Relaxed surfaces of TiP2O7 (P21/c)

Miller indices refer to the conventional cell with roughly a = 5.0 Å, b = 12.4 Å, c = 9.3 Å, beta = 121.0°. A slab's termination, or an adsorbate's site, needn't be the most stable one. Unless it was free, the lattice is the bulk crystal's, which may come from another functional.

A (12-1) slab (84 O, 24 P and 12 Ti atoms), relaxed in r2SCAN+rVV10 with the first 46 atoms held:
120
Lattice="8.0015 0 0 -0.2128 15.9285 0 0 0 27.3957" pbc="T T F"
O 4.528 10.166 11.585
O 6.636 2.544 11.726
O 6.838 5.491 11.66
O 1.259 10.28 11.786
O 3.367 2.658 11.927
O 1.057 7.332 11.852
O 1.966 14.414 12.277
P 5.422 13.973 12.673
O 7.001 10.694 12.769
O 5.005 12.527 12.821
P 6.421 5.666 13.103
O 5.043 6.465 13.069
P 0.435 10.322 13.058
P 3.513 2.132 13.341
Ti 5.173 10.693 13.344
O 4.427 14.917 13.322
O 7.421 0.66 13.513
O 0.586 3.213 13.515
O 6.8 14.117 13.46
O 2.689 0.881 13.58
Ti 6.776 2.493 13.64
O 1.875 5.377 13.62
O 3.054 7.787 13.629
O 4.948 1.932 13.767
O 6.126 4.342 13.775
Ti 1.226 7.226 13.756
O 5.313 8.838 13.816
O 7.416 6.507 13.881
O 0.581 9.059 13.883
O 0.989 11.531 13.936
P 4.489 7.587 14.055
O 3.362 10.73 14.074
Ti 2.615 14.954 14.051
O 2.958 3.254 14.326
P 1.581 4.054 14.293
P 7.354 15.326 14.338
O 2.784 13.12 14.575
O 0.788 14.954 14.627
P 2.367 11.675 14.723
O 5.823 11.233 15.118
O 6.944 2.387 15.544
O 4.635 7.061 15.469
O 6.53 15.368 15.61
O 1.164 4.228 15.736
O 1.365 7.175 15.67
O 3.26 15.482 15.811
O 5.692 1.459 7.226
O 6.771 8.817 7.546
O 1.167 13.556 7.696
O 3.135 5.739 7.969
P 5.373 1.039 8.573
O 6.85 13.614 8.837
O 4.847 15.457 8.804
P 6.356 8.731 8.934
P 0.366 13.274 8.873
O 4.938 9.462 9.212
O 4.228 1.824 9.291
P 3.341 5.201 9.3
O 0.45 11.812 9.43
O 7.124 3.726 9.539
O 6.04 7.301 9.485
O 6.624 1.236 9.614
O 2.586 3.875 9.646
Ti 5.157 13.81 9.575
O 0.418 6.19 9.676
O 1.749 8.351 9.683
O 2.891 10.711 9.717
O 4.807 4.991 9.775
Ti 6.584 5.563 9.837
O 5.081 11.897 9.81
Ti 1.065 10.151 9.949
O 7.33 9.404 9.957
P 4.349 10.591 10.121
Ti 2.685 2.133 10.246
O 3.288 13.794 10.221
O 0.793 14.182 10.16
P 7.303 2.447 10.344
P 1.455 7.039 10.396
O 2.578 0.203 10.509
O 0.773 2.082 10.47
O 2.789 6.201 10.48
P 2.16 14.65 10.783
O 5.778 14.362 11.244
O 2.01 11.285 16.151
P 5.629 10.997 16.613
O 5.213 3.518 16.915
O 7.228 7.638 16.926
O 5.424 9.516 16.887
P 6.546 2.68 17
P 0.698 7.273 17.051
Ti 5.317 7.586 17.15
O 6.996 11.465 17.235
O 4.501 11.854 17.174
P 3.44 15.057 17.275
O 0.671 0.315 17.439
Ti 6.724 15.496 17.447
Ti 1.417 4.157 17.558
O 3.194 4.728 17.621
O 2.708 13.751 17.586
O 6.253 1.368 17.713
O 7.583 3.529 17.72
O 5.415 5.844 17.749
O 4.898 14.937 17.678
O 1.378 8.483 17.782
Ti 2.631 11.837 17.821
O 1.961 2.418 17.911
O 0.877 5.993 17.857
O 7.339 13.836 17.966
P 4.661 4.518 18.096
O 3.773 7.895 18.104
O 3.064 0.257 18.184
P 1.645 0.988 18.461
P 7.423 12.373 18.523
O 2.941 10.191 18.592
O 0.939 12.034 18.558
P 2.628 8.681 18.822
O 4.866 3.98 19.427
O 6.622 12.092 19.699
O 1.23 0.903 19.85
O 2.309 8.261 20.169

A (001) slab (56 O, 16 P and 8 Ti atoms), relaxed in r2SCAN+rVV10:
80
Lattice="4.9737 0 0 0 12.4423 0 0 0 32.5127" pbc="T T F"
O 3.194 3.93 7.113
P 3.545 3.768 8.507
O 3.426 10.867 8.717
O 0 3.293 8.866
O 4.571 0.686 9.231
O 3.506 5.263 9.252
O 2.555 2.953 9.39
P 3.496 12.07 9.535
Ti 1.024 1.88 9.583
O 2.173 0.383 9.795
O 0.313 6.642 10.378
P 3.937 5.944 10.561
O 2.872 6.996 10.9
O 4.906 9.273 10.88
O 3.912 11.611 11.102
Ti 1.339 8.06 11.182
O 0.602 2.228 11.373
O 2.492 9.556 11.504
P 3.896 10.149 11.629
O 4.039 4.92 11.698
P 1.106 2.36 12.788
O 2.545 2.831 12.878
O 0.91 7.639 12.919
O 4.319 10.224 13.098
O 1.022 0.887 13.364
O 2.022 5.46 13.405
Ti 3.596 4.338 13.471
O 0.171 3.23 13.608
P 1.016 6.456 13.91
O 4.633 5.873 14.198
O 2.925 12.11 14.378
P 1.578 0.267 14.724
O 2.456 9.393 14.898
Ti 3.981 10.565 14.934
O 0.575 11.649 15.121
O 1.576 7.078 15.249
O 3.176 3.929 15.314
O 0.063 9.045 15.596
O 1.67 1.395 15.729
P 1.5 8.599 15.768
P 3.645 3.844 16.745
O 3.475 11.047 16.784
O 0.108 3.398 16.917
O 1.969 8.514 17.198
O 3.568 5.364 17.263
O 4.57 0.794 17.392
Ti 1.163 1.878 17.579
O 2.689 3.05 17.614
P 3.567 12.175 17.788
O 2.22 0.332 18.135
O 0.512 6.569 18.315
P 4.129 5.987 18.603
O 0 9.212 18.904
Ti 1.549 8.104 19.041
O 3.123 6.982 19.107
O 4.123 11.555 19.149
O 0.826 2.218 19.415
O 4.235 4.803 19.594
O 2.6 9.611 19.635
P 4.039 10.083 19.725
O 1.106 7.522 20.814
P 1.249 2.294 20.884
O 2.653 2.887 21.009
O 4.543 10.214 21.139
Ti 3.806 4.383 21.331
O 1.233 0.832 21.41
O 0.239 3.17 21.633
O 2.273 5.446 21.613
P 1.208 6.498 21.952
O 4.832 5.8 22.135
O 2.972 12.059 22.717
Ti 4.121 10.562 22.93
P 1.649 0.372 22.978
O 2.589 9.489 23.123
O 1.639 7.179 23.261
O 0.574 11.757 23.282
O 0.171 9.15 23.647
O 1.719 1.575 23.795
P 1.6 8.674 24.006
O 1.951 8.512 25.4

A (010) slab (28 O, 8 P and 4 Ti atoms), relaxed in r2SCAN+rVV10:
40
Lattice="4.9737 0 0 0.1712 7.9997 0 0 0 28.7002" pbc="T T F"
O 4.794 6.948 7.11
P 4.811 7.016 8.556
O 3.678 0.333 9.028
O 3.816 5.737 9.1
O 0.981 7.105 9.486
O 3.293 3.363 9.818
Ti 3.413 1.52 10.245
P 3.735 4.78 10.293
O 0.124 4.618 10.971
O 4.919 1.422 11.288
O 2.71 5.313 11.298
O 2.299 0.727 11.502
P 0.905 0.513 12.077
O 0.623 7.099 12.218
Ti 1.198 5.223 12.415
O 1.698 3.4 12.936
O 0.936 1.091 13.55
O 4.621 5.039 13.573
O 2.278 5.894 13.949
P 1.535 2.465 14.13
P 3.61 5.534 14.571
O 2.866 2.106 14.752
O 0.524 2.961 15.127
O 4.209 6.909 15.15
O 3.447 4.599 15.764
Ti 3.947 2.777 16.286
O 4.522 0.901 16.482
P 4.24 7.486 16.623
O 2.845 7.272 17.198
O 2.435 2.687 17.402
O 0.225 6.578 17.412
O 5.021 3.382 17.729
P 1.409 3.219 18.407
Ti 1.732 6.479 18.456
O 1.852 4.636 18.882
O 4.164 0.894 19.214
O 1.329 2.263 19.6
O 1.467 7.666 19.672
P 0.333 0.983 20.144
O 0.351 1.051 21.59

A (12-1) slab (140 O, 40 P and 20 Ti atoms), relaxed in r2SCAN+rVV10 with the first 80 atoms held:
200
Lattice="8.0015 0 0 -0.2128 15.9285 0 0 0 35.1642" pbc="T T F"
O 4.948 1.932 13.767
O 6.126 4.342 13.775
Ti 1.226 7.226 13.756
O 5.313 8.838 13.816
O 7.416 6.507 13.881
O 0.581 9.059 13.883
O 0.989 11.531 13.936
P 4.489 7.587 14.055
O 3.362 10.73 14.074
Ti 2.615 14.954 14.051
O 2.958 3.254 14.326
P 1.581 4.054 14.293
P 7.354 15.326 14.338
O 2.784 13.12 14.575
O 0.788 14.954 14.627
P 2.367 11.675 14.723
O 5.823 11.233 15.118
O 6.944 2.387 15.544
O 4.635 7.061 15.469
O 6.53 15.368 15.61
O 1.164 4.228 15.736
O 1.365 7.175 15.67
O 3.26 15.482 15.811
O 2.072 11.31 16.161
P 5.528 10.868 16.557
O 7.108 7.589 16.653
O 5.111 9.423 16.705
P 0.541 7.217 16.942
P 6.527 2.561 16.987
O 5.149 3.36 16.954
Ti 5.28 7.589 17.229
O 4.533 11.813 17.206
P 3.406 14.956 17.225
O 6.906 11.012 17.344
O 0.692 0.108 17.399
O 7.314 13.484 17.397
O 1.982 2.272 17.505
O 3.16 4.682 17.513
O 2.582 13.705 17.464
Ti 6.669 15.317 17.524
Ti 1.332 4.121 17.64
O 6.233 1.238 17.66
O 5.419 5.733 17.7
O 4.841 14.756 17.651
O 7.522 3.402 17.765
O 0.687 5.954 17.767
O 1.096 8.426 17.82
P 4.595 4.483 17.939
Ti 2.722 11.85 17.936
O 3.468 7.626 17.958
O 3.065 0.15 18.211
P 1.687 0.949 18.177
P 7.46 12.221 18.222
O 2.89 10.016 18.459
O 0.894 11.849 18.511
P 2.473 8.57 18.607
O 5.929 8.128 19.003
O 4.741 3.956 19.353
O 6.838 15.211 19.428
O 6.636 12.263 19.494
O 1.27 1.123 19.62
O 1.472 4.07 19.554
O 3.367 12.377 19.695
O 2.179 8.205 20.046
P 5.635 7.764 20.442
O 7.214 4.485 20.538
O 5.218 6.318 20.59
O 5.256 0.255 20.838
P 0.647 4.113 20.827
P 6.421 15.385 20.871
Ti 5.386 4.484 21.113
O 4.64 8.708 21.09
P 3.513 11.851 21.109
O 7.012 7.907 21.228
O 7.421 10.38 21.281
O 2.689 10.601 21.348
O 0.586 12.932 21.284
O 3.266 1.578 21.397
Ti 6.776 12.212 21.408
O 1.875 15.096 21.389
O 5.707 1.441 7.206
O 6.801 8.835 7.57
O 1.219 13.575 7.762
O 3.13 5.711 7.946
P 5.376 1.036 8.555
O 4.848 15.457 8.803
P 0.394 13.284 8.919
O 6.889 13.66 8.873
P 6.365 8.74 8.951
O 4.935 9.461 9.211
O 4.227 1.826 9.258
P 3.347 5.191 9.282
O 7.146 3.737 9.516
O 6.043 7.309 9.493
O 0.436 11.812 9.451
O 6.618 1.246 9.604
Ti 5.193 13.837 9.608
O 2.596 3.872 9.658
O 4.816 4.986 9.749
O 0.423 6.184 9.667
O 1.739 8.357 9.707
O 2.881 10.726 9.686
O 5.088 11.914 9.72
Ti 6.584 5.57 9.852
O 7.32 9.412 9.992
Ti 1.056 10.157 9.981
P 4.344 10.628 10.065
Ti 2.705 2.126 10.246
O 3.321 13.783 10.249
O 0.825 14.157 10.233
P 7.335 2.451 10.301
O 0.796 2.054 10.399
P 1.461 7.026 10.39
O 2.61 0.193 10.527
O 2.805 6.207 10.454
P 2.202 14.644 10.809
O 5.792 14.369 11.285
O 4.531 10.263 11.548
O 6.717 2.563 11.706
O 6.793 5.508 11.671
O 1.26 10.305 11.81
O 3.36 2.616 11.934
O 1.064 7.275 11.853
O 2.042 14.419 12.315
P 5.433 13.98 12.724
O 6.993 10.701 12.761
O 4.995 12.545 12.817
P 6.403 5.672 13.132
O 5.03 6.462 13.074
P 0.412 10.328 13.083
Ti 5.143 10.686 13.307
O 4.463 14.952 13.349
P 3.51 2.116 13.371
O 7.409 0.648 13.495
O 0.598 3.204 13.507
O 6.815 14.089 13.492
O 2.669 0.885 13.598
Ti 6.794 2.484 13.604
O 1.878 5.376 13.626
O 3.052 7.795 13.635
O 4.95 11.644 21.529
O 6.123 14.063 21.538
Ti 1.421 1.026 21.56
O 5.546 2.625 21.566
O 7.616 0.306 21.657
O 0.805 2.862 21.669
O 1.187 5.349 21.672
P 4.704 1.394 21.794
O 3.538 4.486 21.815
Ti 2.858 8.752 21.857
P 1.598 13.766 22.032
P 7.59 9.11 22.081
O 2.971 12.976 22.09
O 3.007 6.893 22.347
P 2.569 5.458 22.44
O 1.009 8.737 22.403
O 5.959 5.019 22.849
O 4.855 0.894 23.23
O 6.937 12.163 23.312
O 6.741 9.133 23.354
O 1.497 0.947 23.458
O 1.208 13.93 23.493
O 3.471 9.175 23.617
O 2.21 5.069 23.879
P 5.8 4.794 24.355
O 5.604 3.317 24.637
O 5.196 13.232 24.711
O 7.419 1.456 24.765
P 6.541 12.412 24.774
P 0.88 1.059 24.863
Ti 5.51 1.384 24.918
O 7.177 5.281 24.931
O 4.68 5.655 24.915
P 3.658 8.81 25.1
Ti 6.945 9.282 25.184
O 0.682 10.026 25.172
Ti 1.418 13.868 25.313
O 2.914 7.524 25.444
O 3.185 14.452 25.415
O 5.12 8.712 25.478
O 6.262 11.081 25.457
O 7.579 13.254 25.497
O 5.405 15.566 25.506
O 1.596 2.264 25.56
Ti 2.808 5.601 25.557
O 0.855 15.701 25.648
O 7.566 7.626 25.713
O 1.958 12.129 25.671
O 3.988 1.684 25.906
P 4.655 14.248 25.882
O 3.067 9.977 25.954
P 7.608 6.154 26.245
P 1.637 10.699 26.213
O 1.113 5.779 26.291
O 3.153 3.981 26.361
P 2.839 2.474 26.61
O 4.872 13.727 27.218
O 6.782 5.863 27.402
O 1.2 10.603 27.594
O 2.507 2.069 27.958
